Relaxed structures from a DFT study of N2 adsorbed on Si-terminated C49-TiSi2(021) (axes a < c < b)

They can include metastable forms and reference structures, such as a clean host or a free molecule. Learned potentials proposed many of the starting structures, and made any amorphous part.

A slab (N2Si60Ti30), relaxed in rev-vdW-DF2 with the first 50 atoms held:
92
Lattice="11.7086 0 0 -1.6479 11.592 0 0 0 25" pbc="T T F"
Si 1.822 2.099 6
Si 10.859 4.418 6
Si 8.188 6.736 6
Si 5.517 9.055 6
Si 2.845 11.373 6
Si 8.806 2.053 6.371
Si 6.135 4.371 6.371
Si 3.464 6.689 6.371
Si 0.793 9.008 6.371
Si 9.83 11.326 6.371
Ti 7.108 0.096 7.026
Ti 4.437 2.414 7.026
Ti 1.766 4.732 7.026
Ti -0.906 7.051 7.026
Ti 8.132 9.369 7.026
Ti 11.299 2.226 7.299
Ti 8.627 4.544 7.299
Ti 5.956 6.863 7.299
Ti 3.285 9.181 7.299
Ti 0.614 11.499 7.299
Si 9.6 0.269 7.954
Si 6.929 2.587 7.954
Si 4.258 4.906 7.954
Si 1.586 7.224 7.954
Si -1.085 9.543 7.954
Si 4.876 0.222 8.325
Si 2.205 2.541 8.325
Si -0.466 4.859 8.325
Si 8.571 7.177 8.325
Si 5.9 9.496 8.325
Si 0.732 0.844 9.162
Si 9.77 3.162 9.162
Si 7.098 5.481 9.162
Si 4.427 7.799 9.162
Si 1.756 10.117 9.162
Si 7.717 0.797 9.533
Si 5.045 3.115 9.533
Si 2.374 5.434 9.533
Si -0.297 7.752 9.533
Si 8.74 10.07 9.533
Ti 3.347 1.158 10.188
Ti 0.676 3.477 10.188
Ti 9.713 5.795 10.188
Ti 7.042 8.114 10.188
Ti 4.371 10.432 10.188
Ti 10.209 0.97 10.46
Ti 7.538 3.289 10.46
Ti 4.866 5.607 10.46
Ti 2.195 7.926 10.46
Ti -0.476 10.244 10.46
Si 3.181 3.647 11.144
Si 0.491 5.98 11.144
Si 6.862 10.604 11.13
Si 5.84 1.338 11.156
Si 9.54 8.288 11.155
Si 1.166 1.275 11.47
Si 10.136 3.654 11.471
Si 7.517 5.945 11.53
Si 4.841 8.278 11.522
Si 2.155 10.598 11.53
Si 6.043 4.253 12.345
Si 3.364 6.574 12.327
Si 0.689 8.899 12.344
Si 8.727 1.953 12.379
Si 9.742 11.232 12.378
Si 1.306 4.202 12.695
Si 3.965 1.831 12.778
Si 10.291 6.504 12.777
Si 7.622 8.769 12.817
Si 4.938 11.099 12.816
Ti 11.298 2.223 13.15
Ti 5.905 6.804 13.344
Ti 3.232 9.124 13.344
Ti 8.65 4.478 13.411
Ti 0.544 11.513 13.413
Ti 6.488 2.047 13.625
Ti 3.762 4.356 13.638
Ti 1.114 6.655 13.638
Ti 10.151 9.03 13.625
Ti 7.47 11.302 13.562
Si 5.814 9.4 14.348
Si 4.788 0.151 14.365
Si -0.533 4.624 14.448
Si 8.511 7.081 14.366
Si 1.982 2.443 14.45
Si 3.535 6.771 14.641
Si 6.22 4.45 14.661
Si 0.858 9.104 14.66
Si 11.52 0.121 14.769
Si 9.186 2.145 14.768
N 0.222 2.953 15.056
N 11.026 1.912 15.243

A slab (N2Si60Ti30), relaxed in rev-vdW-DF2 with the first 50 atoms held:
92
Lattice="11.7086 0 0 -1.6479 11.592 0 0 0 25" pbc="T T F"
Si 1.822 2.099 6
Si 10.859 4.418 6
Si 8.188 6.736 6
Si 5.517 9.055 6
Si 2.845 11.373 6
Si 8.806 2.053 6.371
Si 6.135 4.371 6.371
Si 3.464 6.689 6.371
Si 0.793 9.008 6.371
Si 9.83 11.326 6.371
Ti 7.108 0.096 7.026
Ti 4.437 2.414 7.026
Ti 1.766 4.732 7.026
Ti -0.906 7.051 7.026
Ti 8.132 9.369 7.026
Ti 11.299 2.226 7.299
Ti 8.627 4.544 7.299
Ti 5.956 6.863 7.299
Ti 3.285 9.181 7.299
Ti 0.614 11.499 7.299
Si 9.6 0.269 7.954
Si 6.929 2.587 7.954
Si 4.258 4.906 7.954
Si 1.586 7.224 7.954
Si -1.085 9.543 7.954
Si 4.876 0.222 8.325
Si 2.205 2.541 8.325
Si -0.466 4.859 8.325
Si 8.571 7.177 8.325
Si 5.9 9.496 8.325
Si 0.732 0.844 9.162
Si 9.77 3.162 9.162
Si 7.098 5.481 9.162
Si 4.427 7.799 9.162
Si 1.756 10.117 9.162
Si 7.717 0.797 9.533
Si 5.045 3.115 9.533
Si 2.374 5.434 9.533
Si -0.297 7.752 9.533
Si 8.74 10.07 9.533
Ti 3.347 1.158 10.188
Ti 0.676 3.477 10.188
Ti 9.713 5.795 10.188
Ti 7.042 8.114 10.188
Ti 4.371 10.432 10.188
Ti 10.209 0.97 10.46
Ti 7.538 3.289 10.46
Ti 4.866 5.607 10.46
Ti 2.195 7.926 10.46
Ti -0.476 10.244 10.46
Si 5.844 1.337 11.136
Si 3.173 3.655 11.136
Si 0.501 5.974 11.136
Si 9.539 8.292 11.136
Si 6.867 10.611 11.136
Si 1.149 1.323 11.515
Si 10.186 3.643 11.515
Si 7.515 5.96 11.516
Si 4.843 8.279 11.516
Si 2.172 10.597 11.516
Si 8.715 1.948 12.325
Si 6.044 4.266 12.326
Si 3.373 6.584 12.326
Si 0.702 8.902 12.326
Si 9.739 11.221 12.325
Si 3.924 1.825 12.813
Si 1.254 4.143 12.812
Si 10.292 6.461 12.813
Si 7.62 8.78 12.813
Si 4.949 11.099 12.813
Ti 11.251 2.171 13.333
Ti 8.579 4.489 13.337
Ti 5.908 6.808 13.337
Ti 3.237 9.126 13.337
Ti 0.566 11.444 13.337
Ti 6.46 2.049 13.615
Ti 3.789 4.367 13.615
Ti 1.119 6.685 13.615
Ti 10.156 9.003 13.615
Ti 7.485 11.323 13.615
Si 4.793 0.127 14.366
Si 2.12 2.445 14.366
Si -0.549 4.762 14.366
Si 8.489 7.082 14.366
Si 5.818 9.401 14.366
Si 8.886 2.146 14.641
Si 6.215 4.463 14.642
Si 3.544 6.782 14.642
Si 0.873 9.1 14.642
Si 9.912 11.418 14.641
N 10.907 2.656 17.846
N 0.024 1.928 17.857

A slab (N2Si60Ti30), relaxed in rev-vdW-DF2 with the first 50 atoms held:
92
Lattice="11.7086 0 0 -1.6479 11.592 0 0 0 25" pbc="T T F"
Si 1.822 2.099 6
Si 10.859 4.418 6
Si 8.188 6.736 6
Si 5.517 9.055 6
Si 2.845 11.373 6
Si 8.806 2.053 6.371
Si 6.135 4.371 6.371
Si 3.464 6.689 6.371
Si 0.793 9.008 6.371
Si 9.83 11.326 6.371
Ti 7.108 0.096 7.026
Ti 4.437 2.414 7.026
Ti 1.766 4.732 7.026
Ti -0.906 7.051 7.026
Ti 8.132 9.369 7.026
Ti 11.299 2.226 7.299
Ti 8.627 4.544 7.299
Ti 5.956 6.863 7.299
Ti 3.285 9.181 7.299
Ti 0.614 11.499 7.299
Si 9.6 0.269 7.954
Si 6.929 2.587 7.954
Si 4.258 4.906 7.954
Si 1.586 7.224 7.954
Si -1.085 9.543 7.954
Si 4.876 0.222 8.325
Si 2.205 2.541 8.325
Si -0.466 4.859 8.325
Si 8.571 7.177 8.325
Si 5.9 9.496 8.325
Si 0.732 0.844 9.162
Si 9.77 3.162 9.162
Si 7.098 5.481 9.162
Si 4.427 7.799 9.162
Si 1.756 10.117 9.162
Si 7.717 0.797 9.533
Si 5.045 3.115 9.533
Si 2.374 5.434 9.533
Si -0.297 7.752 9.533
Si 8.74 10.07 9.533
Ti 3.347 1.158 10.188
Ti 0.676 3.477 10.188
Ti 9.713 5.795 10.188
Ti 7.042 8.114 10.188
Ti 4.371 10.432 10.188
Ti 10.209 0.97 10.46
Ti 7.538 3.289 10.46
Ti 4.866 5.607 10.46
Ti 2.195 7.926 10.46
Ti -0.476 10.244 10.46
Si 5.843 1.335 11.139
Si 3.197 3.649 11.117
Si 0.48 5.978 11.094
Si 9.545 8.281 11.15
Si 6.866 10.611 11.138
Si 1.142 1.312 11.506
Si 10.159 3.629 11.513
Si 7.498 5.942 11.532
Si 4.851 8.291 11.542
Si 2.18 10.607 11.511
Si 8.7 1.946 12.333
Si 0.71 8.926 12.326
Si 9.735 11.211 12.321
Si 5.999 4.271 12.356
Si 3.419 6.621 12.351
Si 1.271 4.092 12.606
Si 3.925 1.836 12.801
Si 7.624 8.776 12.813
Si 4.949 11.104 12.827
Si 10.332 6.454 12.874
Ti 11.259 2.164 13.34
Ti 0.569 11.45 13.316
Ti 8.591 4.509 13.406
Ti 5.896 6.798 13.402
Ti 3.215 9.155 13.369
Ti 1.191 6.635 13.532
Ti 6.446 2.063 13.623
Ti 10.169 9.01 13.623
Ti 7.488 11.329 13.608
Ti 3.635 4.398 13.653
Si 2.075 2.386 14.306
Si 4.774 0.147 14.363
Si -0.295 4.631 14.411
Si 8.496 7.091 14.373
Si 5.854 9.425 14.383
Si 0.884 9.071 14.645
Si 9.922 11.417 14.639
Si 8.868 2.135 14.655
Si 6.139 4.473 14.678
Si 3.535 6.914 14.833
N 2.343 5.517 14.944
N 0.988 5.606 15.259

A slab (N2Si60Ti30), relaxed in rev-vdW-DF2 with the first 50 atoms held:
92
Lattice="11.7086 0 0 -1.6479 11.592 0 0 0 25" pbc="T T F"
Si 1.822 2.099 6
Si 10.859 4.418 6
Si 8.188 6.736 6
Si 5.517 9.055 6
Si 2.845 11.373 6
Si 8.806 2.053 6.371
Si 6.135 4.371 6.371
Si 3.464 6.689 6.371
Si 0.793 9.008 6.371
Si 9.83 11.326 6.371
Ti 7.108 0.096 7.026
Ti 4.437 2.414 7.026
Ti 1.766 4.732 7.026
Ti -0.906 7.051 7.026
Ti 8.132 9.369 7.026
Ti 11.299 2.226 7.299
Ti 8.627 4.544 7.299
Ti 5.956 6.863 7.299
Ti 3.285 9.181 7.299
Ti 0.614 11.499 7.299
Si 9.6 0.269 7.954
Si 6.929 2.587 7.954
Si 4.258 4.906 7.954
Si 1.586 7.224 7.954
Si -1.085 9.543 7.954
Si 4.876 0.222 8.325
Si 2.205 2.541 8.325
Si -0.466 4.859 8.325
Si 8.571 7.177 8.325
Si 5.9 9.496 8.325
Si 0.732 0.844 9.162
Si 9.77 3.162 9.162
Si 7.098 5.481 9.162
Si 4.427 7.799 9.162
Si 1.756 10.117 9.162
Si 7.717 0.797 9.533
Si 5.045 3.115 9.533
Si 2.374 5.434 9.533
Si -0.297 7.752 9.533
Si 8.74 10.07 9.533
Ti 3.347 1.158 10.188
Ti 0.676 3.477 10.188
Ti 9.713 5.795 10.188
Ti 7.042 8.114 10.188
Ti 4.371 10.432 10.188
Ti 10.209 0.97 10.46
Ti 7.538 3.289 10.46
Ti 4.866 5.607 10.46
Ti 2.195 7.926 10.46
Ti -0.476 10.244 10.46
Si 5.844 1.337 11.136
Si 3.173 3.656 11.136
Si 0.501 5.974 11.136
Si 9.539 8.292 11.136
Si 6.867 10.611 11.136
Si 1.149 1.324 11.516
Si 10.186 3.642 11.516
Si 7.516 5.96 11.515
Si 4.843 8.279 11.515
Si 2.172 10.597 11.516
Si 8.716 1.947 12.326
Si 6.044 4.266 12.326
Si 3.373 6.584 12.326
Si 0.701 8.903 12.326
Si 9.739 11.221 12.326
Si 3.926 1.825 12.813
Si 1.254 4.143 12.813
Si 10.291 6.462 12.813
Si 7.62 8.78 12.812
Si 4.949 11.098 12.813
Ti 11.251 2.171 13.337
Ti 8.58 4.489 13.337
Ti 5.908 6.808 13.333
Ti 3.237 9.126 13.337
Ti 0.566 11.445 13.337
Ti 6.461 2.048 13.615
Ti 3.791 4.368 13.615
Ti 1.118 6.685 13.615
Ti 10.155 9.004 13.615
Ti 7.485 11.322 13.615
Si 4.794 0.127 14.366
Si 2.123 2.446 14.366
Si -0.549 4.764 14.366
Si 8.488 7.082 14.365
Si 5.817 9.4 14.365
Si 8.887 2.145 14.642
Si 6.217 4.464 14.642
Si 3.544 6.783 14.642
Si 0.873 9.1 14.642
Si 9.91 11.419 14.642
N 6.556 6.69 17.846
N 5.733 7.421 17.845

A slab (N2Si60Ti30), relaxed in rev-vdW-DF2 with the first 50 atoms held:
92
Lattice="11.7086 0 0 -1.6479 11.592 0 0 0 25" pbc="T T F"
Si 1.822 2.099 6
Si 10.859 4.418 6
Si 8.188 6.736 6
Si 5.517 9.055 6
Si 2.845 11.373 6
Si 8.806 2.053 6.371
Si 6.135 4.371 6.371
Si 3.464 6.689 6.371
Si 0.793 9.008 6.371
Si 9.83 11.326 6.371
Ti 7.108 0.096 7.026
Ti 4.437 2.414 7.026
Ti 1.766 4.732 7.026
Ti -0.906 7.051 7.026
Ti 8.132 9.369 7.026
Ti 11.299 2.226 7.299
Ti 8.627 4.544 7.299
Ti 5.956 6.863 7.299
Ti 3.285 9.181 7.299
Ti 0.614 11.499 7.299
Si 9.6 0.269 7.954
Si 6.929 2.587 7.954
Si 4.258 4.906 7.954
Si 1.586 7.224 7.954
Si -1.085 9.543 7.954
Si 4.876 0.222 8.325
Si 2.205 2.541 8.325
Si -0.466 4.859 8.325
Si 8.571 7.177 8.325
Si 5.9 9.496 8.325
Si 0.732 0.844 9.162
Si 9.77 3.162 9.162
Si 7.098 5.481 9.162
Si 4.427 7.799 9.162
Si 1.756 10.117 9.162
Si 7.717 0.797 9.533
Si 5.045 3.115 9.533
Si 2.374 5.434 9.533
Si -0.297 7.752 9.533
Si 8.74 10.07 9.533
Ti 3.347 1.158 10.188
Ti 0.676 3.477 10.188
Ti 9.713 5.795 10.188
Ti 7.042 8.114 10.188
Ti 4.371 10.432 10.188
Ti 10.209 0.97 10.46
Ti 7.538 3.289 10.46
Ti 4.866 5.607 10.46
Ti 2.195 7.926 10.46
Ti -0.476 10.244 10.46
Si 5.842 1.336 11.133
Si 3.171 3.654 11.133
Si 0.503 5.974 11.132
Si 6.867 10.613 11.132
Si 9.54 8.294 11.161
Si 1.141 1.306 11.511
Si 10.185 3.639 11.504
Si 7.506 5.951 11.511
Si 4.841 8.278 11.504
Si 2.156 10.587 11.511
Si 8.714 1.945 12.32
Si 6.035 4.256 12.319
Si 3.37 6.582 12.32
Si 0.67 8.893 12.334
Si 9.734 11.189 12.334
Si 3.924 1.823 12.808
Si 1.257 4.141 12.81
Si 10.312 6.456 12.824
Si 7.611 8.799 12.825
Si 4.947 11.101 12.81
Ti 11.25 2.182 13.321
Ti 8.585 4.473 13.325
Ti 5.892 6.81 13.325
Ti 3.248 9.127 13.321
Ti 0.563 11.442 13.351
Ti 6.46 2.046 13.609
Ti 3.788 4.366 13.609
Ti 1.131 6.684 13.615
Ti 7.482 11.334 13.615
Ti 10.145 8.991 13.754
Si 8.39 6.968 14.238
Si 4.795 0.131 14.366
Si 2.125 2.447 14.366
Si -0.535 4.757 14.372
Si 5.808 9.414 14.372
Si 8.884 2.151 14.637
Si 6.205 4.452 14.636
Si 3.551 6.78 14.637
Si 0.946 9.117 14.633
Si 9.916 11.493 14.633
N 9.955 8.772 15.911
N 9.87 8.673 17.018

A slab (N2Si60Ti30), relaxed in rev-vdW-DF2 with the first 50 atoms held:
92
Lattice="11.7086 0 0 -1.6479 11.592 0 0 0 25" pbc="T T F"
Si 1.822 2.099 6
Si 10.859 4.418 6
Si 8.188 6.736 6
Si 5.517 9.055 6
Si 2.845 11.373 6
Si 8.806 2.053 6.371
Si 6.135 4.371 6.371
Si 3.464 6.689 6.371
Si 0.793 9.008 6.371
Si 9.83 11.326 6.371
Ti 7.108 0.096 7.026
Ti 4.437 2.414 7.026
Ti 1.766 4.732 7.026
Ti -0.906 7.051 7.026
Ti 8.132 9.369 7.026
Ti 11.299 2.226 7.299
Ti 8.627 4.544 7.299
Ti 5.956 6.863 7.299
Ti 3.285 9.181 7.299
Ti 0.614 11.499 7.299
Si 9.6 0.269 7.954
Si 6.929 2.587 7.954
Si 4.258 4.906 7.954
Si 1.586 7.224 7.954
Si -1.085 9.543 7.954
Si 4.876 0.222 8.325
Si 2.205 2.541 8.325
Si -0.466 4.859 8.325
Si 8.571 7.177 8.325
Si 5.9 9.496 8.325
Si 0.732 0.844 9.162
Si 9.77 3.162 9.162
Si 7.098 5.481 9.162
Si 4.427 7.799 9.162
Si 1.756 10.117 9.162
Si 7.717 0.797 9.533
Si 5.045 3.115 9.533
Si 2.374 5.434 9.533
Si -0.297 7.752 9.533
Si 8.74 10.07 9.533
Ti 3.347 1.158 10.188
Ti 0.676 3.477 10.188
Ti 9.713 5.795 10.188
Ti 7.042 8.114 10.188
Ti 4.371 10.432 10.188
Ti 10.209 0.97 10.46
Ti 7.538 3.289 10.46
Ti 4.866 5.607 10.46
Ti 2.195 7.926 10.46
Ti -0.476 10.244 10.46
Si 6.872 10.617 11.147
Si 5.849 1.34 11.157
Si 3.153 3.648 11.169
Si 0.496 5.953 11.169
Si 9.541 8.298 11.157
Si 1.19 1.29 11.474
Si 10.147 3.679 11.474
Si 7.491 5.966 11.505
Si 4.84 8.275 11.516
Si 2.181 10.574 11.505
Si 6.012 4.264 12.33
Si 3.362 6.572 12.329
Si 0.704 8.871 12.33
Si 8.729 1.975 12.369
Si 9.764 11.238 12.37
Si 3.974 1.818 12.762
Si 1.246 4.134 12.816
Si 10.278 6.509 12.762
Si 7.637 8.803 12.838
Si 4.97 11.119 12.838
Ti 11.258 2.179 13.136
Ti 8.555 4.547 13.319
Ti 5.911 6.829 13.345
Ti 3.257 9.131 13.345
Ti 0.626 11.428 13.319
Ti 6.5 2.075 13.631
Ti 10.177 9.046 13.631
Ti 7.526 11.369 13.61
Ti 3.747 4.351 13.658
Ti 1.109 6.64 13.658
Si 4.8 0.154 14.355
Si 2.003 2.285 14.427
Si 11.018 4.623 14.427
Si 8.514 7.092 14.355
Si 5.849 9.437 14.378
Si 6.192 4.479 14.641
Si 3.545 6.782 14.639
Si 0.892 9.079 14.64
Si 11.571 0.09 14.754
Si 9.146 2.195 14.754
N 0.279 1.925 15.102
N 10.904 2.865 15.102
